Relaxed crystal structures

La3SbO3 (C2/m), relaxed in r2SCAN+rVV10:
{"group": "C2/m", "cell": {"a": 13.823, "b": 4.12, "c": 12.311, "beta": 118.75}, "sites": [["La", "4i", 0.1189, 0, 0.4445], ["La", "4i", 0.1284, 0, 0.8986], ["La", "4i", 0.3478, 0, 0.7943], ["Sb", "4i", 0.3763, 0, 0.317], ["O", "4i", 0.0637, 0, 0.2033], ["O", "4i", 0.3109, 0, 0.589], ["O", "4i", 0.341, 0, 0.9895]]}

LaO(O3) (Pcca), relaxed in r2SCAN+rVV10:
{"group": "Pcca", "cell": {"a": 5.773, "b": 8.227, "c": 5.789}, "sites": [["La", "4c", 0, 0.1498, 0.25], ["O", "4d", 0.25, 0, 0.0099], ["O", "4c", 0, 0.5805, 0.25], ["O", "8f", 0.1361, 0.6709, 0.386]]}

LaSbO3 (P21/c), relaxed in r2SCAN+rVV10:
{"group": "P2_1/c", "cell": {"a": 10.818, "b": 5.805, "c": 5.694, "beta": 87.06}, "sites": [["La", "4e", 0.1141, -0.0172, 0.2359], ["Sb", "4e", 0.3755, 0.4426, 0.2744], ["O", "4e", 0.0099, 0.2515, -0.0052], ["O", "4e", 0.2993, 0.2924, 0.0013], ["O", "4e", 0.2499, 0.6529, 0.3592]]}

Sb2O3 (P21/m), relaxed in r2SCAN+rVV10:
{"group": "P2_1/m", "cell": {"a": 5.8, "b": 4.139, "c": 7.421, "beta": 87.62}, "sites": [["Sb", "2e", 0.3047, 0.25, 0.1932], ["Sb", "2e", 0.1408, 0.25, 0.7121], ["O", "2e", 0.9588, 0.25, 0.2491], ["O", "2e", 0.8106, 0.25, 0.7976], ["O", "2e", 0.3145, 0.25, 0.9307]]}

Sb2O3 (C2/m), relaxed in r2SCAN+rVV10:
{"group": "C2/m", "cell": {"a": 14.531, "b": 4.136, "c": 5.85, "beta": 100.03}, "sites": [["Sb", "4i", 0.1012, 0, 0.312], ["Sb", "4i", 0.3488, 0, 0.2306], ["O", "4i", 0.1512, 0, 0.6525], ["O", "4i", 0.2126, 0, 0.1692], ["O", "4i", 0.3798, 0, 0.5824]]}

Sb2O3 (C2/m), relaxed in r2SCAN:
{"group": "C2/m", "cell": {"a": 15.085, "b": 4.155, "c": 5.969, "beta": 98.78}, "sites": [["Sb", "4i", 0.1067, 0, 0.3236], ["Sb", "4i", 0.345, 0, 0.2319], ["O", "4i", 0.1531, 0, 0.6553], ["O", "4i", 0.2144, 0, 0.1805], ["O", "4i", 0.3755, 0, 0.574]]}

Sb2O3 (Pnnm), relaxed in r2SCAN+rVV10:
{"group": "Pnnm", "cell": {"a": 14.518, "b": 5.75, "c": 4.163}, "sites": [["Sb", "4g", 0.4021, 0.7571, 0], ["Sb", "4g", 0.1555, 0.6929, 0], ["O", "4g", 0.2843, 0.5933, 0], ["O", "4g", 0.3554, 0.0836, 0], ["O", "4g", 0.1102, 0.3612, 0]]}

Sb2O3 (P21/m), relaxed in r2SCAN+rVV10:
{"group": "P2_1/m", "cell": {"a": 9.293, "b": 4.164, "c": 5.663, "beta": 64.58}, "sites": [["Sb", "2e", 0.9982, 0.25, 0.2297], ["Sb", "2e", 0.3849, 0.25, 0.2342], ["O", "2e", 0.228, 0.25, 0.09], ["O", "2e", -0.0059, 0.25, 0.8812], ["O", "2e", 0.5684, 0.25, 0.882]]}
